Relaxed surfaces of Sb2O5 (Pnma)

Miller indices refer to the conventional cell with roughly a = 5.4 Å, b = 12.8 Å, c = 4.8 Å. A slab's termination, or an adsorbate's site, needn't be the most stable one. Unless it was free, the lattice is the bulk crystal's, which may come from another functional.

A (010) slab with H2O added as an adsorbate (2 H, 41 O and 16 Sb atoms), relaxed in r2SCAN with the first 16 atoms held:
59
Lattice="4.8157 5.432 0 -4.8157 5.432 0 0 0 25.5688" pbc="T T F"
O -1.494 3.605 5.857
O -0.929 6.321 5.857
O 3.886 6.321 5.857
O -1.493 9.037 5.857
O 0.871 3.027 6.692
Sb -0.117 4.725 6.66
O -3.294 5.744 6.694
O 1.521 5.744 6.695
Sb -2.306 7.441 6.66
Sb 2.51 7.441 6.66
O 0.872 8.46 6.694
Sb -0.117 10.157 6.66
O -1.622 2.113 8.455
O -0.799 4.829 8.455
O 4.017 4.829 8.455
O -1.623 7.545 8.455
O 0.808 2.911 9.694
O -3.227 5.624 9.687
O 1.585 5.623 9.69
O 0.81 8.344 9.697
Sb 0.036 4.582 10.154
Sb -2.461 7.294 10.154
Sb 2.36 7.291 10.154
Sb 0.037 10.018 10.156
O -1.588 3.532 10.951
O -0.845 6.237 10.969
O 3.982 6.245 10.959
O -1.578 8.95 10.963
O 1.572 1.906 12.115
O -3.984 4.633 12.115
O 0.823 4.627 12.113
O 1.559 7.345 12.109
Sb -0.044 0.853 12.946
Sb -2.368 3.576 12.896
Sb 2.447 3.569 12.908
Sb -0.049 6.288 12.92
O 3.202 5.249 13.344
O -0.823 2.532 13.352
O -1.587 5.234 13.406
O -0.828 7.952 13.403
O 1.598 3.3 14.602
O 0.799 6.049 14.625
O 1.583 8.773 14.588
O -4.046 6.051 14.658
O -0.893 2.45 16.202
O 3.295 5.055 16.163
Sb 2.306 3.399 16.38
Sb -2.509 3.479 16.353
O -1.504 5.156 16.433
Sb 0.148 6.145 16.425
Sb 0.046 0.718 16.467
O -0.848 7.829 16.457
O 1.442 1.869 17.232
O -3.883 4.55 17.198
O 1.564 7.271 17.233
O 0.985 4.574 17.256
H 2.949 6.567 18.172
O 3.866 6.321 18.469
H -0.566 1.664 18.901

A (010) slab with H2O added as an adsorbate (2 H, 41 O and 16 Sb atoms), relaxed in r2SCAN with the first 16 atoms held:
59
Lattice="4.8157 5.432 0 -4.8157 5.432 0 0 0 25.5688" pbc="T T F"
O -1.494 3.605 5.857
O -0.929 6.321 5.857
O 3.886 6.321 5.857
O -1.493 9.037 5.857
O 0.871 3.027 6.692
Sb -0.117 4.725 6.66
O -3.294 5.744 6.694
O 1.521 5.744 6.695
Sb -2.306 7.441 6.66
Sb 2.51 7.441 6.66
O 0.872 8.46 6.694
Sb -0.117 10.157 6.66
O -1.622 2.113 8.455
O -0.799 4.829 8.455
O 4.017 4.829 8.455
O -1.623 7.545 8.455
O 0.807 2.905 9.685
O -3.225 5.62 9.683
O 1.581 5.629 9.675
O 0.815 8.352 9.706
Sb 0.042 4.578 10.147
Sb -2.466 7.29 10.151
Sb 2.364 7.29 10.156
Sb 0.037 10.027 10.161
O -1.581 3.534 10.951
O -0.847 6.238 10.958
O 3.973 6.237 10.976
O -1.579 8.948 10.959
O 1.572 1.899 12.116
O -3.979 4.637 12.126
O 0.827 4.631 12.087
O 1.564 7.347 12.102
Sb -2.355 3.58 12.893
Sb 2.445 3.572 12.886
Sb -0.049 6.297 12.888
Sb -0.038 0.841 13.004
O -0.811 2.537 13.356
O -1.571 5.237 13.413
O 3.2 5.239 13.372
O -0.837 7.948 13.408
O 1.535 3.32 14.556
O 0.851 6.02 14.563
O 1.592 8.781 14.574
O -4.058 6.024 14.72
O 3.3 7.033 16.055
O -0.921 9.608 16.088
O -1.55 6.846 16.173
Sb 2.345 3.098 16.265
Sb -2.487 3.234 16.333
Sb 0.109 5.95 16.312
O -0.78 4.232 16.384
Sb 0.019 0.483 16.56
O 0.99 2.123 17.194
O -3.333 4.734 17.204
O 1.546 4.804 17.237
O 0.943 7.477 17.167
H 2.301 5.331 17.619
O 3.909 5.818 18.312
H 4.391 5.224 18.9

A (010) slab (40 O and 16 Sb atoms), relaxed in r2SCAN with the first 16 atoms held:
56
Lattice="4.8157 5.432 0 -4.8157 5.432 0 0 0 25.5688" pbc="T T F"
O -1.494 3.605 5.857
O -0.929 6.321 5.857
O 3.886 6.321 5.857
O -1.493 9.037 5.857
O 0.871 3.027 6.692
Sb -0.117 4.725 6.66
O -3.294 5.744 6.694
O 1.521 5.744 6.695
Sb -2.306 7.441 6.66
Sb 2.51 7.441 6.66
O 0.872 8.46 6.694
Sb -0.117 10.157 6.66
O -1.622 2.113 8.455
O -0.799 4.829 8.455
O 4.017 4.829 8.455
O -1.623 7.545 8.455
O 0.81 2.91 9.683
O -3.231 5.626 9.684
O 1.584 5.626 9.684
O 0.81 8.342 9.684
Sb 0.04 4.58 10.153
Sb -2.462 7.296 10.153
Sb 2.354 7.296 10.153
Sb 0.04 10.011 10.153
O -1.577 3.522 10.962
O -0.845 6.238 10.963
O 3.971 6.238 10.962
O -1.577 8.954 10.962
O 1.565 1.911 12.103
O -3.987 4.627 12.104
O 0.829 4.628 12.103
O 1.565 7.344 12.104
Sb -0.053 0.857 12.913
Sb -2.368 3.573 12.913
Sb 2.447 3.573 12.913
Sb -0.054 6.289 12.913
O -0.828 2.522 13.396
O -1.594 5.238 13.397
O 3.222 5.238 13.396
O -0.828 7.955 13.396
O 1.586 3.316 14.595
O -4.008 6.031 14.595
O 0.808 6.032 14.595
O 1.587 8.747 14.595
O -0.884 4.25 16.315
O -1.538 6.966 16.315
O 3.278 6.966 16.314
O -0.884 9.682 16.314
Sb 0.103 0.52 16.379
Sb -2.525 3.236 16.38
Sb 2.291 3.236 16.38
Sb 0.103 5.951 16.38
O 0.915 2.117 17.188
O -3.337 4.833 17.189
O 1.479 4.832 17.189
O 0.915 7.549 17.189

A (010) slab with NH3 added as an adsorbate (3 H, 1 N, 40 O and 16 Sb atoms), relaxed in r2SCAN with the first 16 atoms held:
60
Lattice="4.8157 5.432 0 -4.8157 5.432 0 0 0 25.5688" pbc="T T F"
O -1.494 3.605 5.857
O -0.929 6.321 5.857
O 3.886 6.321 5.857
O -1.493 9.037 5.857
O 0.871 3.027 6.692
Sb -0.117 4.725 6.66
O -3.294 5.744 6.694
O 1.521 5.744 6.695
Sb -2.306 7.441 6.66
Sb 2.51 7.441 6.66
O 0.872 8.46 6.694
Sb -0.117 10.157 6.66
O -1.622 2.113 8.455
O -0.799 4.829 8.455
O 4.017 4.829 8.455
O -1.623 7.545 8.455
O 0.809 2.912 9.69
O -3.227 5.623 9.685
O 1.584 5.627 9.687
O 0.813 8.348 9.7
Sb 0.037 4.582 10.153
Sb -2.463 7.294 10.152
Sb 2.362 7.293 10.156
Sb 0.037 10.022 10.157
O -1.584 3.531 10.955
O -0.846 6.239 10.965
O 3.981 6.246 10.963
O -1.579 8.952 10.958
O 1.57 1.906 12.112
O -3.984 4.635 12.12
O 0.822 4.629 12.106
O 1.561 7.347 12.109
Sb -2.367 3.576 12.901
Sb 2.448 3.571 12.897
Sb -0.05 6.29 12.915
Sb -0.041 0.851 12.961
O 3.201 5.249 13.343
O -0.826 2.53 13.364
O -1.589 5.237 13.401
O -0.829 7.954 13.397
O 1.586 3.304 14.582
O 0.802 6.046 14.614
O 1.588 8.774 14.595
O -4.052 6.054 14.678
O 3.313 5.044 16.163
O -0.887 2.456 16.262
Sb 2.308 3.402 16.351
Sb -2.511 3.468 16.365
O -1.501 5.148 16.426
Sb 0.145 6.144 16.412
O -0.844 7.833 16.431
Sb 0.049 0.726 16.499
O 1.475 1.877 17.218
O -3.861 4.552 17.232
O 1.541 7.269 17.227
O 0.999 4.578 17.25
H 2.999 6.437 18.376
N 3.995 6.267 18.546
H -0.399 1.607 19.049
H 4.145 5.397 19.043

A (010) slab (40 O and 16 Sb atoms), relaxed in r2SCAN with the first 16 atoms held:
56
Lattice="4.8157 5.432 0 -4.8157 5.432 0 0 0 25.5688" pbc="T T F"
O -1.494 3.605 5.857
O -0.929 6.321 5.857
O 3.886 6.321 5.857
O -1.493 9.037 5.857
O 0.871 3.027 6.692
Sb -0.117 4.725 6.66
O -3.294 5.744 6.694
O 1.521 5.744 6.695
Sb -2.306 7.441 6.66
Sb 2.51 7.441 6.66
O 0.872 8.46 6.694
Sb -0.117 10.157 6.66
O -1.622 2.113 8.455
O -0.799 4.829 8.455
O 4.017 4.829 8.455
O -1.623 7.545 8.455
O 0.809 2.913 9.688
O -3.231 5.628 9.689
O 1.585 5.628 9.689
O 0.81 8.344 9.689
Sb 0.038 4.582 10.154
Sb -2.46 7.298 10.154
Sb 2.357 7.298 10.154
Sb 0.038 10.014 10.154
O -1.581 3.527 10.96
O -0.841 6.242 10.96
O 3.975 6.243 10.96
O -1.581 8.958 10.96
O 1.567 1.914 12.109
O -3.989 4.629 12.11
O 0.827 4.629 12.11
O 1.567 7.346 12.11
Sb -0.052 0.857 12.916
Sb -2.37 3.574 12.916
Sb 2.445 3.574 12.916
Sb -0.052 6.29 12.916
O -0.822 2.528 13.38
O -1.599 5.244 13.381
O 3.216 5.244 13.38
O -0.823 7.96 13.38
O 1.609 3.324 14.614
O -4.031 6.04 14.614
O 0.785 6.04 14.614
O 1.609 8.756 14.614
Sb 0.102 0.712 16.41
O -0.886 2.409 16.375
Sb -2.525 3.428 16.41
Sb 2.291 3.428 16.41
O -1.536 5.125 16.375
O 3.28 5.125 16.375
Sb 0.102 6.144 16.41
O -0.887 7.841 16.374
O 1.479 1.832 17.213
O -3.902 4.548 17.212
O 0.914 4.548 17.212
O 1.478 7.264 17.213
